Relaxed surfaces of CsMoTa3N16Si8 (Pmm2)

Miller indices refer to the conventional cell with roughly a = 5.9 Å, b = 12.8 Å, c = 5.1 Å. A slab's termination, or an adsorbate's site, needn't be the most stable one. Unless it was free, the lattice is the bulk crystal's, which may come from another functional.

A (010) slab (2 Cs, 2 Mo, 32 N, 16 Si and 6 Ta atoms, net moment 0.8 μB), relaxed in r2SCAN:
58
Lattice="7.7652 0 0 1.1079 7.6858 0 0 0 29.2147" pbc="T T F"
Cs 7.76 0.006 8.487
N 1.654 0.319 11.094
N 6.665 1.27 11.095
N 3.88 2.24 11.092
N 1.105 3.196 11.095
N 6.102 4.165 11.092
N 3.323 5.128 11.103
N 8.322 6.094 11.094
N 5.552 7.048 11.095
Si 3.336 0.642 11.637
Si 5.541 2.568 11.62
Si 2.772 3.52 11.632
Si 7.762 4.476 11.637
Si 4.993 5.444 11.632
Si 0.559 1.612 11.67
Si 2.224 6.397 11.663
Si 7.198 7.362 11.67
N 3.336 0.624 13.344
N 5.547 2.561 13.324
N 2.755 3.519 13.342
N 7.779 4.473 13.344
N 4.997 5.461 13.342
N 0.559 1.607 13.364
N 2.208 6.416 13.353
N 7.203 7.362 13.364
Mo 7.755 0.012 14.625
Ta 5.017 0.996 14.606
Ta 2.24 1.897 14.607
Ta 7.172 2.862 14.606
Mo 4.426 3.855 14.59
Ta 1.688 4.839 14.609
Ta 6.676 5.739 14.607
Ta 3.843 6.705 14.609
N 3.343 0.63 15.871
N 0.561 1.618 15.873
N 5.536 2.573 15.862
N 2.766 3.519 15.851
N 7.773 4.467 15.871
N 4.996 5.45 15.851
N 2.218 6.404 15.89
N 7.192 7.362 15.873
Si 2.761 3.52 17.544
Si 4.996 5.455 17.544
Si 3.325 0.633 17.578
Si 0.557 1.602 17.583
Si 5.553 2.554 17.552
Si 7.772 4.485 17.578
Si 2.212 6.411 17.595
Si 7.208 7.363 17.583
N 1.665 0.322 18.123
N 6.652 1.285 18.112
N 3.885 2.251 18.121
N 1.116 3.205 18.12
N 6.091 4.162 18.121
N 3.337 5.113 18.12
N 8.317 6.083 18.123
N 5.542 7.039 18.12
Cs 4.431 3.849 20.728

A (010) slab (1 Cs, 1 Mo, 16 N, 8 Si and 3 Ta atoms, net moment 0.6 μB), relaxed in r2SCAN with the first 12 atoms held:
29
Lattice="5.0841 0 0 0 5.8695 0 0 0 26.3133" pbc="T T F"
Si 1.697 0 11.642
Si 1.699 2.935 11.634
Si 4.235 1.474 11.653
Si 4.235 4.395 11.653
N 1.69 0 13.338
N 1.712 2.935 13.343
N 4.232 1.478 13.354
N 4.232 4.391 13.354
Mo 5.07 0 14.607
Ta 2.531 1.426 14.607
Ta 0.034 2.935 14.607
Ta 2.531 4.444 14.607
Cs 5.056 0 8.363
N 3.396 0 11.074
N 0.844 1.461 11.069
N 3.394 2.935 11.078
N 0.844 4.409 11.069
N 1.719 2.935 15.848
N 1.685 0 15.862
N 4.231 1.48 15.851
N 4.231 4.389 15.851
Si 1.694 0 17.599
Si 4.237 1.469 17.589
Si 1.699 2.935 17.588
Si 4.237 4.4 17.589
N 3.391 0 18.071
N 0.847 1.469 18.073
N 3.39 2.935 18.077
N 0.847 4.401 18.073
